Relaxed structures from a DFT study of an adlayer of SiH3 on Si-terminated hexagonal MoSi2(10-11)

They can include metastable forms and reference structures, such as a clean host or a free molecule. Learned potentials proposed many of the starting structures, and made any amorphous part.

A slab (H24Mo18Si50), relaxed in rev-vdW-DF2 with the first 27 atoms held:
92
Lattice="10.3614 0 0 -1.1248 10.3002 0 0 0 25" pbc="T T F"
Si 4.466 0.665 6
Si 9.451 2.389 6.018
Si 7.545 4.098 6
Si 2.169 5.822 6.018
Si 0.262 7.532 6
Si 5.248 9.255 6.018
Si 1.502 1.751 6.596
Si 4.58 5.184 6.596
Si 7.659 8.617 6.596
Si 7.383 1.099 7.139
Mo 5.476 2.832 7.148
Si 0.1 4.532 7.139
Mo 8.555 6.265 7.148
Si 3.179 7.965 7.139
Mo 1.273 9.699 7.148
Mo 9.818 0.487 7.717
Mo 2.536 3.92 7.717
Mo 5.614 7.354 7.717
Si 3.408 1.566 8.296
Mo 8.417 3.292 8.287
Si 6.487 4.999 8.296
Mo 1.134 6.726 8.287
Si -0.796 8.433 8.296
Mo 4.213 10.159 8.287
Si 0.491 2.657 8.839
Si 3.57 6.09 8.839
Si 6.649 9.524 8.839
Si 1.39 0.359 9.371
Si 6.372 2.07 9.395
Si 4.47 3.775 9.386
Si 9.454 5.515 9.395
Si 7.535 7.221 9.364
Si 2.186 8.987 9.404
Si 8.8 1.437 10.012
Si 1.494 4.891 10.016
Si 4.586 8.304 10.007
Si 7.36 4.207 10.518
Si 0.06 7.688 10.55
Si 4.303 0.788 10.631
Mo 2.374 2.532 10.564
Mo 5.437 5.943 10.561
Mo 8.529 9.379 10.569
Mo 2.514 7.096 11.05
Mo 6.75 0.146 11.084
Mo 9.829 3.585 11.221
Mo 8.378 6.369 11.615
Mo 5.368 3.084 11.7
Si 3.377 4.73 11.721
Mo 1.104 9.857 11.666
Si 0.239 1.151 11.842
Si 6.355 8.089 11.884
Si 7.683 2.256 12.112
Si 0.587 5.97 12.207
Si 3.63 9.256 12.376
Si 3.053 1.547 12.817
Si 1.548 3.624 12.838
Si 6.361 5.252 12.831
Si 8.569 0.106 12.925
Si 4.318 6.894 12.857
Si 8.847 8.343 12.918
H 9.828 3.345 12.975
H 1.646 9.108 13.24
Si 8.913 4.74 13.422
H 5.405 3.594 13.454
Si 4.912 2.078 14.07
H 7.957 3.756 14.126
Si 0.295 8.96 14.163
H 5.977 1.08 14.353
H -0.447 5.041 14.509
H 1.922 6.073 14.72
H 3.646 4.38 14.813
Si 3.389 5.849 14.805
H 0.702 7.688 14.833
Si 3.673 9.308 14.775
Si 1.14 2.989 15.12
H 10.059 2.609 15.21
Si 6.596 5.822 15.153
H 0.307 10.037 15.181
Si 8.589 0.018 15.31
H 2.879 8.133 15.253
H 4.584 2.712 15.381
H 8.07 5.926 15.416
H 5.028 9.189 15.375
H 4.066 0.134 15.451
H 6.033 7.15 15.509
H 1.965 1.845 15.612
H 9.917 0.437 15.823
H 7.223 8.935 15.814
H 7.576 0.965 15.876
H 1.381 4.144 16.035
H 6.055 4.767 16.065
H 3.899 6.326 16.124

A slab (H24Mo18Si50), relaxed in rev-vdW-DF2 with the first 27 atoms held:
92
Lattice="10.3614 0 0 -1.1248 10.3002 0 0 0 25" pbc="T T F"
Si 4.466 0.665 6
Si 9.451 2.389 6.018
Si 7.545 4.098 6
Si 2.169 5.822 6.018
Si 0.262 7.532 6
Si 5.248 9.255 6.018
Si 1.502 1.751 6.596
Si 4.58 5.184 6.596
Si 7.659 8.617 6.596
Si 7.383 1.099 7.139
Mo 5.476 2.832 7.148
Si 0.1 4.532 7.139
Mo 8.555 6.265 7.148
Si 3.179 7.965 7.139
Mo 1.273 9.699 7.148
Mo 9.818 0.487 7.717
Mo 2.536 3.92 7.717
Mo 5.614 7.354 7.717
Si 3.408 1.566 8.296
Mo 8.417 3.292 8.287
Si 6.487 4.999 8.296
Mo 1.134 6.726 8.287
Si -0.796 8.433 8.296
Mo 4.213 10.159 8.287
Si 0.491 2.657 8.839
Si 3.57 6.09 8.839
Si 6.649 9.524 8.839
Si 1.387 0.367 9.373
Si 6.369 2.098 9.403
Si 4.45 3.794 9.374
Si 9.445 5.521 9.419
Si 7.539 7.223 9.379
Si 2.162 8.972 9.396
Si 8.791 1.451 10.016
Si 1.48 4.915 10.04
Si 4.595 8.305 10.053
Mo 2.338 2.555 10.527
Mo 5.46 5.932 10.533
Si 0.073 7.673 10.547
Si 4.304 0.735 10.557
Si 7.342 4.259 10.586
Mo 8.493 9.396 10.604
Mo 2.53 7.083 11.039
Mo 6.724 0.159 11.07
Mo 9.81 3.647 11.224
Mo 8.443 6.488 11.623
Mo 1.031 9.886 11.592
Mo 5.233 2.982 11.664
Si 0.245 1.219 11.837
Si 3.293 4.745 11.859
Si 6.445 8.099 11.864
Si 7.644 2.309 12.121
Si 0.553 6.027 12.374
Si 3.468 9.26 12.439
Si 3.218 1.551 12.658
Si 4.376 6.939 12.716
Si 1.446 3.528 12.822
Si 8.553 0.11 12.894
Si -0.831 8.527 12.879
Si 5.515 4.934 13.102
Si 8.787 4.529 13.321
H 8.007 6.053 13.348
H 7.542 3.755 13.741
Si 5.399 2.244 14.161
H 6.001 0.881 14.28
H 2.803 5.906 14.523
H 9.467 4.681 14.637
Si 1.37 6.306 14.589
Si 3.905 9.122 14.811
H 1.284 7.776 14.856
H 6.345 3.064 15.009
Si 8.765 0.904 15.125
H 4.236 2.2 15.108
H 8.64 2.388 15.06
Si 1.707 2.853 15.126
H 5.366 9.267 15.057
Si 9.09 8.265 15.212
H 2.01 1.413 15.369
Si 6 5.518 15.353
H 6.1 7.005 15.366
H 3.567 7.778 15.371
H 9.181 6.798 15.477
H 10.146 0.618 15.601
H 7.693 8.65 15.577
H 3.107 10.102 15.617
H 2.747 3.721 15.739
H 0.391 3.169 15.75
H 0.762 5.61 15.765
H 7.225 4.953 15.993
H 7.774 0.404 16.118
H 4.783 5.108 16.119
H -0.311 8.959 16.118

A slab (H27Mo18Si51), relaxed in rev-vdW-DF2 with the first 27 atoms held:
96
Lattice="10.3614 0 0 -1.1248 10.3002 0 0 0 25" pbc="T T F"
Si 4.466 0.665 6
Si 9.451 2.389 6.018
Si 7.545 4.098 6
Si 2.169 5.822 6.018
Si 0.262 7.532 6
Si 5.248 9.255 6.018
Si 1.502 1.751 6.596
Si 4.58 5.184 6.596
Si 7.659 8.617 6.596
Si 7.383 1.099 7.139
Mo 5.476 2.832 7.148
Si 0.1 4.532 7.139
Mo 8.555 6.265 7.148
Si 3.179 7.965 7.139
Mo 1.273 9.699 7.148
Mo 9.818 0.487 7.717
Mo 2.536 3.92 7.717
Mo 5.614 7.354 7.717
Si 3.408 1.566 8.296
Mo 8.417 3.292 8.287
Si 6.487 4.999 8.296
Mo 1.134 6.726 8.287
Si -0.796 8.433 8.296
Mo 4.213 10.159 8.287
Si 0.491 2.657 8.839
Si 3.57 6.09 8.839
Si 6.649 9.524 8.839
Si 1.392 0.354 9.35
Si 6.35 2.075 9.399
Si 4.448 3.792 9.362
Si 9.464 5.533 9.408
Si 7.541 7.228 9.377
Si 2.179 8.972 9.381
Si 8.781 1.432 10.002
Si 1.491 4.899 10.036
Si 4.577 8.321 10.026
Mo 2.336 2.516 10.514
Si 7.336 4.238 10.54
Mo 5.478 5.938 10.533
Si 4.315 0.743 10.599
Si 0.075 7.708 10.622
Mo 8.53 9.384 10.584
Mo 2.539 7.074 11.038
Mo 6.758 0.166 11.13
Mo 9.81 3.647 11.211
Mo 5.206 3.003 11.638
Mo 8.377 6.447 11.627
Mo 1.136 9.917 11.564
Si 0.25 1.215 11.724
Si 3.211 4.704 11.891
Si 6.342 8.096 11.867
Si 7.604 2.357 12.117
Si 0.498 5.995 12.328
Si 3.525 9.246 12.456
Si 3.141 1.791 12.743
Si 4.361 6.901 12.711
Si 8.614 0.082 12.972
Si 1.357 3.583 13.017
Si 5.437 4.895 13.137
H 0.492 9.154 13.124
H 7.693 5.698 13.151
Si 8.81 4.444 13.287
Si 8.366 8.168 13.349
H 7.619 3.485 13.661
Si 1.995 0.231 14.003
Si 5.257 2.301 14.168
H 0.631 0.617 14.439
H 5.203 0.821 14.393
H 2.713 5.899 14.539
Si 1.362 6.511 14.461
H 1.524 7.985 14.593
H 9.324 4.725 14.653
H 6.583 2.64 14.798
Si 4.157 8.948 14.804
H 5.629 9.184 14.813
H 9.096 2.414 15.1
Si 8.724 0.971 15.207
H 4.291 2.856 15.175
H 3.981 7.516 15.228
H 1.603 10.015 15.186
Si 5.984 5.34 15.406
H 6.375 6.778 15.366
Si 1.438 3.365 15.452
H 0.595 6.083 15.67
Si 8.7 7.935 15.72
H 1.659 1.944 15.85
H 7.413 0.852 15.905
H 2.618 4.129 15.943
H 3.54 9.719 15.931
H 9.748 0.344 16.086
H 7.058 4.562 16.091
H 8.801 6.493 16.075
H 0.237 3.848 16.198
H 4.703 5.226 16.163
H -0.42 8.636 16.166
H 7.521 8.514 16.428

A slab (H27Mo18Si51), relaxed in rev-vdW-DF2 with the first 27 atoms held:
96
Lattice="10.3614 0 0 -1.1248 10.3002 0 0 0 25" pbc="T T F"
Si 4.466 0.665 6
Si 9.451 2.389 6.018
Si 7.545 4.098 6
Si 2.169 5.822 6.018
Si 0.262 7.532 6
Si 5.248 9.255 6.018
Si 1.502 1.751 6.596
Si 4.58 5.184 6.596
Si 7.659 8.617 6.596
Si 7.383 1.099 7.139
Mo 5.476 2.832 7.148
Si 0.1 4.532 7.139
Mo 8.555 6.265 7.148
Si 3.179 7.965 7.139
Mo 1.273 9.699 7.148
Mo 9.818 0.487 7.717
Mo 2.536 3.92 7.717
Mo 5.614 7.354 7.717
Si 3.408 1.566 8.296
Mo 8.417 3.292 8.287
Si 6.487 4.999 8.296
Mo 1.134 6.726 8.287
Si -0.796 8.433 8.296
Mo 4.213 10.159 8.287
Si 0.491 2.657 8.839
Si 3.57 6.09 8.839
Si 6.649 9.524 8.839
Si 1.39 0.352 9.34
Si 6.337 2.077 9.398
Si 4.441 3.797 9.367
Si 9.471 5.521 9.415
Si 7.554 7.228 9.377
Si 2.175 8.973 9.383
Si 8.767 1.438 10.009
Si 1.525 4.878 10.048
Si 4.553 8.317 10.004
Mo 2.344 2.496 10.502
Si 7.351 4.187 10.52
Mo 5.516 5.958 10.544
Si 4.316 0.754 10.605
Si 0.063 7.713 10.633
Mo 8.501 9.4 10.567
Mo 6.754 0.176 11.116
Mo 2.542 7.063 11.06
Mo 9.809 3.636 11.212
Mo 5.212 3.046 11.638
Mo 1.131 9.913 11.551
Si 0.263 1.207 11.704
Mo 8.348 6.431 11.694
Si 6.341 8.145 11.783
Si 3.247 4.652 11.938
Si 7.584 2.339 12.191
Si 0.515 5.871 12.262
Si 3.524 9.28 12.45
Si 4.387 6.902 12.688
Si 3.141 1.794 12.753
Si 8.625 0.047 12.94
Si 6.146 5.049 12.897
H 9.259 7.262 13.015
Si 1.352 3.538 13.054
H 0.485 9.141 13.08
Si 8.674 4.457 13.248
Si 7.91 8.091 13.611
H 7.761 3.031 13.678
Si 1.955 0.211 13.979
Si 5.232 2.446 14.178
H 5.555 0.996 14.341
H 0.581 0.545 14.441
Si 1.237 6.457 14.431
H 2.628 5.964 14.588
H 1.223 7.937 14.571
H 9.097 4.577 14.672
Si 4.071 9.112 14.822
H 6.393 3.09 14.897
H 5.566 9.184 14.864
Si 8.75 0.976 15.146
H 9.374 2.324 15.065
H 4.136 2.708 15.169
Si 5.812 5.52 15.23
H 1.557 9.973 15.158
H 3.691 7.749 15.315
Si 1.387 3.357 15.497
H 5.947 6.98 15.491
H 4.443 5.097 15.637
H 0.404 5.963 15.569
H 7.391 1.114 15.743
H 1.639 1.933 15.873
Si 8.458 7.804 15.927
H 3.549 10.035 15.876
H 2.538 4.151 16.014
H 9.57 0.163 16.087
H 6.828 4.851 16.097
H 0.17 3.813 16.235
H 8.591 6.356 16.24
H -0.608 8.488 16.216
H 7.368 8.395 16.751

A slab (H30Mo18Si52), relaxed in rev-vdW-DF2 with the first 27 atoms held:
100
Lattice="10.3614 0 0 -1.1248 10.3002 0 0 0 25" pbc="T T F"
Si 4.466 0.665 6
Si 9.451 2.389 6.018
Si 7.545 4.098 6
Si 2.169 5.822 6.018
Si 0.262 7.532 6
Si 5.248 9.255 6.018
Si 1.502 1.751 6.596
Si 4.58 5.184 6.596
Si 7.659 8.617 6.596
Si 7.383 1.099 7.139
Mo 5.476 2.832 7.148
Si 0.1 4.532 7.139
Mo 8.555 6.265 7.148
Si 3.179 7.965 7.139
Mo 1.273 9.699 7.148
Mo 9.818 0.487 7.717
Mo 2.536 3.92 7.717
Mo 5.614 7.354 7.717
Si 3.408 1.566 8.296
Mo 8.417 3.292 8.287
Si 6.487 4.999 8.296
Mo 1.134 6.726 8.287
Si -0.796 8.433 8.296
Mo 4.213 10.159 8.287
Si 0.491 2.657 8.839
Si 3.57 6.09 8.839
Si 6.649 9.524 8.839
Si 1.388 0.358 9.346
Si 6.363 2.046 9.39
Si 4.458 3.769 9.399
Si 9.451 5.549 9.389
Si 7.54 7.243 9.36
Si 2.181 8.963 9.357
Si 8.806 1.407 10.008
Si 1.473 4.872 9.972
Si 4.579 8.308 9.999
Si 7.339 4.181 10.495
Si 4.316 0.719 10.562
Mo 2.372 2.532 10.597
Mo 5.495 5.912 10.614
Si 0.085 7.681 10.609
Mo 8.531 9.356 10.6
Mo 2.538 7.071 11.017
Mo 6.771 0.157 11.114
Mo 9.793 3.672 11.138
Mo 1.125 9.842 11.506
Si 3.268 4.763 11.676
Mo 8.368 6.443 11.667
Si 0.248 1.149 11.78
Mo 5.26 3.003 11.834
Si 6.345 8.136 11.886
Si 7.652 2.303 12.156
Si 0.551 5.841 12.228
Si 3.541 9.296 12.45
Si 4.374 7.003 12.671
Si 3.291 1.578 12.763
Si 6.377 5.067 12.921
Si 8.538 0.082 13.045
Si 1.125 3.257 12.957
H 0.55 9.024 13.025
Si 8.699 4.388 13.188
H 9.203 6.601 13.212
Si 8.329 8.229 13.393
H 8.039 2.733 13.629
Si 3.883 4.052 13.774
Si 2.048 0.083 13.972
H 4.281 6.478 14.065
H 3.015 2.904 14.223
Si 5.712 2.224 14.265
H 6.5 0.946 14.364
H 0.679 0.375 14.459
Si 1.136 6.263 14.46
H 9.135 4.491 14.605
H 0.859 7.717 14.618
H 2.576 6.004 14.673
Si 4.003 9.143 14.842
H 6.936 7.196 14.922
H 5.462 8.829 14.885
H 6.517 3.211 15.069
H 4.31 4.611 15.085
H 1.673 9.733 15.08
H 4.553 1.979 15.198
Si 6.358 5.834 15.197
Si 8.552 0.785 15.401
Si 1.182 3.115 15.421
H 3.28 7.97 15.423
H 8.433 2.262 15.513
H 0.407 5.592 15.569
H 1.783 1.797 15.79
Si 8.908 8.103 15.755
H 3.752 10.262 15.792
H 9.865 0.46 16.032
H 2.099 4.127 16.02
H 5.139 6.119 16.011
H -0.136 3.244 16.108
H 7.331 5.098 16.056
H 9.109 6.669 16.08
H -0.263 8.875 16.214
H 7.498 0.163 16.252
H 7.707 8.556 16.513

A slab (H30Mo18Si52), relaxed in rev-vdW-DF2 with the first 27 atoms held:
100
Lattice="10.3614 0 0 -1.1248 10.3002 0 0 0 25" pbc="T T F"
Si 4.466 0.665 6
Si 9.451 2.389 6.018
Si 7.545 4.098 6
Si 2.169 5.822 6.018
Si 0.262 7.532 6
Si 5.248 9.255 6.018
Si 1.502 1.751 6.596
Si 4.58 5.184 6.596
Si 7.659 8.617 6.596
Si 7.383 1.099 7.139
Mo 5.476 2.832 7.148
Si 0.1 4.532 7.139
Mo 8.555 6.265 7.148
Si 3.179 7.965 7.139
Mo 1.273 9.699 7.148
Mo 9.818 0.487 7.717
Mo 2.536 3.92 7.717
Mo 5.614 7.354 7.717
Si 3.408 1.566 8.296
Mo 8.417 3.292 8.287
Si 6.487 4.999 8.296
Mo 1.134 6.726 8.287
Si -0.796 8.433 8.296
Mo 4.213 10.159 8.287
Si 0.491 2.657 8.839
Si 3.57 6.09 8.839
Si 6.649 9.524 8.839
Si 1.382 0.362 9.375
Si 6.373 2.055 9.397
Si 4.463 3.763 9.399
Si 9.459 5.523 9.361
Si 7.545 7.22 9.368
Si 2.183 8.959 9.376
Si 8.806 1.411 9.998
Si 1.485 4.876 9.986
Si 4.578 8.296 9.988
Si 7.356 4.174 10.506
Si 0.098 7.638 10.513
Si 4.316 0.702 10.569
Mo 2.382 2.532 10.616
Mo 5.497 5.905 10.607
Mo 8.519 9.348 10.613
Mo 2.547 7.069 11.03
Mo 6.775 0.169 11.1
Mo 9.81 3.687 11.112
Mo 8.387 6.458 11.638
Mo 1.064 9.78 11.588
Si 3.307 4.771 11.653
Si 0.226 1.191 11.812
Mo 5.315 2.999 11.83
Si 6.358 8.145 11.788
Si 7.732 2.304 12.183
Si 0.506 5.914 12.281
Si 3.541 9.263 12.453
Si 3.395 1.632 12.737
Si 4.425 6.983 12.672
Si 1.151 3.356 12.945
Si 6.425 5.049 12.925
Si 9.28 8.418 12.923
Si 8.662 0.134 13.001
H 7.518 7.294 12.971
H 0.625 8.817 13.065
Si 8.811 4.482 13.192
H 8.095 2.823 13.633
Si 3.905 4.046 13.739
Si 2.26 0.177 14.015
H 3.033 2.866 14.139
H 4.404 6.521 14.092
Si 5.788 2.245 14.268
H 6.573 0.967 14.367
H 0.896 0.479 14.508
Si 1.239 6.272 14.493
H 9.259 4.526 14.608
H 2.673 5.925 14.603
H 1.131 7.746 14.687
H 5.575 8.876 14.777
Si 4.11 9.15 14.829
H 6.774 7.221 15.023
H 6.567 3.236 15.092
H 4.305 4.55 15.071
H 1.845 9.772 15.113
H 4.604 1.994 15.172
Si 6.463 5.784 15.225
Si 9.158 8.24 15.325
Si 8.659 0.749 15.38
H 8.487 2.227 15.437
Si 1.231 3.126 15.416
H 3.445 7.969 15.466
H 9.184 6.78 15.59
H 0.546 5.67 15.663
H 1.87 1.842 15.832
H 7.832 8.717 15.798
H 3.891 10.271 15.784
H 9.994 0.53 16.011
H 2.152 4.155 15.974
H 7.583 5.161 15.991
H -0.079 3.254 16.115
H 5.261 5.76 16.112
H -0.142 8.9 16.138
H 7.628 0.133 16.265

A slab (H30Mo18Si52), relaxed in rev-vdW-DF2 with the first 27 atoms held:
100
Lattice="10.3614 0 0 -1.1248 10.3002 0 0 0 25" pbc="T T F"
Si 4.466 0.665 6
Si 9.451 2.389 6.018
Si 7.545 4.098 6
Si 2.169 5.822 6.018
Si 0.262 7.532 6
Si 5.248 9.255 6.018
Si 1.502 1.751 6.596
Si 4.58 5.184 6.596
Si 7.659 8.617 6.596
Si 7.383 1.099 7.139
Mo 5.476 2.832 7.148
Si 0.1 4.532 7.139
Mo 8.555 6.265 7.148
Si 3.179 7.965 7.139
Mo 1.273 9.699 7.148
Mo 9.818 0.487 7.717
Mo 2.536 3.92 7.717
Mo 5.614 7.354 7.717
Si 3.408 1.566 8.296
Mo 8.417 3.292 8.287
Si 6.487 4.999 8.296
Mo 1.134 6.726 8.287
Si -0.796 8.433 8.296
Mo 4.213 10.159 8.287
Si 0.491 2.657 8.839
Si 3.57 6.09 8.839
Si 6.649 9.524 8.839
Si 7.563 7.218 9.338
Si 1.36 0.368 9.371
Si 6.381 2.099 9.403
Si 4.465 3.8 9.363
Si 9.476 5.518 9.378
Si 2.151 8.93 9.389
Si 4.61 8.229 9.925
Si 8.825 1.473 10.046
Si 1.512 4.862 10.035
Si 4.278 0.81 10.492
Mo 2.388 2.501 10.513
Mo 8.519 9.4 10.534
Si 7.385 4.27 10.614
Mo 5.461 5.903 10.584
Si 0.12 7.63 10.558
Mo 9.849 3.653 11.113
Mo 2.573 7.011 11.108
Mo 6.743 0.155 11.301
Mo 8.433 6.473 11.539
Mo 5.21 2.972 11.659
Si 6.393 7.982 11.7
Mo 1.112 9.911 11.72
Si 0.351 1.386 11.889
Si 3.526 9.097 11.935
Si 3.166 4.644 11.994
Si 7.75 2.513 12.235
Si 0.458 5.834 12.339
Si 9.229 8.557 12.75
Si 8.844 0.218 12.88
Si 2.987 1.843 12.855
H 7.771 5.671 13.047
Si 4.452 6.955 13.034
H 5.949 9.955 12.97
H 0.413 9.051 13.201
Si 5.744 1.258 13.313
Si 1.137 3.614 13.279
Si 5.286 4.709 13.381
H 4.664 0.221 14.049
Si 8.166 6.976 14.013
Si 2.079 9.777 13.996
H 8.633 4.55 14.33
H 2.822 8.524 14.345
Si 8.323 3.111 14.392
H 6.798 7.319 14.447
Si 1.124 6.418 14.548
H 6.467 1.249 14.618
H 9.557 2.307 14.62
H 2.581 6.143 14.692
H 0.832 7.879 14.768
Si 3.348 2.329 15.139
H 4.975 9.407 15.104
H 3.466 3.813 15.176
H 8.931 6.433 15.166
Si 7.971 10.189 15.236
Si 4.649 7.956 15.297
H 1.441 10.153 15.301
H 0.21 0.068 15.397
H 4.612 1.72 15.639
H 7.459 2.885 15.584
H 7.641 8.813 15.701
Si 5.638 4.755 15.788
H 0.458 5.881 15.764
Si 0.594 3.526 15.857
H 8.373 0.836 16.146
H 2.297 1.867 16.071
H 5.795 7.459 16.11
H 9.669 4.22 16.179
H 6.912 5.433 16.177
H 3.467 7.828 16.209
H 4.463 5.509 16.322
H 0.375 2.144 16.372
H 5.62 3.429 16.46
H 1.657 4.158 16.704

A slab (H30Mo18Si52), relaxed in rev-vdW-DF2 with the first 27 atoms held:
100
Lattice="10.3614 0 0 -1.1248 10.3002 0 0 0 25" pbc="T T F"
Si 4.466 0.665 6
Si 9.451 2.389 6.018
Si 7.545 4.098 6
Si 2.169 5.822 6.018
Si 0.262 7.532 6
Si 5.248 9.255 6.018
Si 1.502 1.751 6.596
Si 4.58 5.184 6.596
Si 7.659 8.617 6.596
Si 7.383 1.099 7.139
Mo 5.476 2.832 7.148
Si 0.1 4.532 7.139
Mo 8.555 6.265 7.148
Si 3.179 7.965 7.139
Mo 1.273 9.699 7.148
Mo 9.818 0.487 7.717
Mo 2.536 3.92 7.717
Mo 5.614 7.354 7.717
Si 3.408 1.566 8.296
Mo 8.417 3.292 8.287
Si 6.487 4.999 8.296
Mo 1.134 6.726 8.287
Si -0.796 8.433 8.296
Mo 4.213 10.159 8.287
Si 0.491 2.657 8.839
Si 3.57 6.09 8.839
Si 6.649 9.524 8.839
Si 1.376 0.36 9.363
Si 6.382 2.077 9.4
Si 4.477 3.78 9.363
Si 9.452 5.545 9.394
Si 7.512 7.228 9.379
Si 2.178 8.924 9.405
Si 1.494 4.843 9.934
Si 8.777 1.442 10.02
Si 4.61 8.318 10.032
Si 4.283 0.733 10.543
Si 7.361 4.247 10.545
Mo 5.472 5.951 10.479
Mo 2.359 2.491 10.591
Si 0.095 7.678 10.599
Mo 8.526 9.385 10.55
Mo 9.83 3.652 11.044
Mo 6.727 0.237 11.225
Mo 2.57 7.028 11.187
Mo 5.272 3.034 11.683
Si 3.223 4.63 11.699
Mo 8.38 6.473 11.709
Mo 1.115 9.883 11.728
Si 0.214 1.276 11.785
Si 6.426 8.142 11.813
Si 0.398 5.716 12.158
Si 7.836 2.589 12.321
Si 3.585 9.114 12.431
Si 3.317 1.632 12.816
Si 1.329 3.517 12.848
Si 4.726 6.832 12.773
Si 9.305 8.691 12.83
Si 8.651 0.191 12.987
H 7.558 5.435 13.019
H 4.461 3.742 13.113
Si 5.977 4.884 13.211
H 1.856 9.29 13.185
Si 5.8 1.222 13.302
Si 2.165 6.736 13.627
H 0.637 6.041 13.748
H 4.468 0.616 13.831
Si 0.324 10.175 14.054
Si 8.699 6.783 14.168
H 2.999 1.953 14.258
H 0.744 1.114 14.453
Si 8.538 3.15 14.496
H 2.697 5.686 14.536
H 1.713 7.837 14.544
H 8.886 4.623 14.573
H 6.347 1.481 14.663
H 9.797 2.395 14.741
Si 4.031 8.832 14.824
H 5.456 9.263 14.815
H 7.443 6.804 14.981
Si 1.608 3.586 15.233
H -0.542 6.74 15.155
H 0.869 9.559 15.3
Si 7.483 10.113 15.4
H 3.03 3.891 15.55
Si 5.784 4.671 15.634
H 4.007 7.525 15.559
H 7.688 2.89 15.701
H 7.406 8.665 15.736
H 3.255 9.795 15.68
H 0.749 4.685 15.785
H 9.936 0.261 15.923
H 5.325 3.263 15.878
H 4.578 5.534 15.862
H 1.274 2.332 15.973
H 7.57 0.55 16.186
H 8.703 5.128 17.04
Si 7.256 5.323 17.353
H 7.026 6.769 17.657
H 6.927 4.522 18.573
